Relaxed crystal structures

VFeAs2 (Pbcn), relaxed in r2SCAN:
{"group": "Pbcn", "cell": {"a": 5.687, "b": 7.16, "c": 5.952}, "sites": [["V", "4c", 0, 0.1053, 0.25], ["Fe", "4c", 0, 0.6837, 0.25], ["As", "8d", 0.2054, 0.3901, 0.0899]]}

NiVTe2 (P-3m1), relaxed in r2SCAN:
{"group": "P-3m1", "cell": {"a": 4.021, "c": 6.072}, "sites": [["V", "1a", 0, 0, 0], ["Ni", "1b", 0, 0, 0.5], ["Te", "2d", "1/3", "2/3", 0.2631]]}

V(SH)S (P21/m), relaxed in r2SCAN:
{"group": "P2_1/m", "cell": {"a": 6.005, "b": 3.582, "c": 6.685, "beta": 106.78}, "sites": [["V", "2e", 0.2052, 0.25, 0.0045], ["H", "2e", 0.7221, 0.25, 0.3895], ["S", "2e", 0.6423, 0.25, 0.1774], ["S", "2e", 0.8417, 0.25, 0.77]]}

V(SH)S (Pm), relaxed in r2SCAN:
{"group": "Pm", "cell": {"a": 6.142, "b": 3.429, "c": 6.248, "beta": 102.87}, "sites": [["V", "1a", 0, 0, 0], ["V", "1b", 0.0114, 0.5, 0.4819], ["H", "1a", 0.4764, 0, 0.4658], ["H", "1b", 0.4493, 0.5, 0.96], ["S", "1a", 0.2412, 0, 0.3718], ["S", "1a", 0.7972, 0, 0.6137], ["S", "1b", 0.2187, 0.5, 0.868], ["S", "1b", 0.7792, 0.5, 0.1099]]}
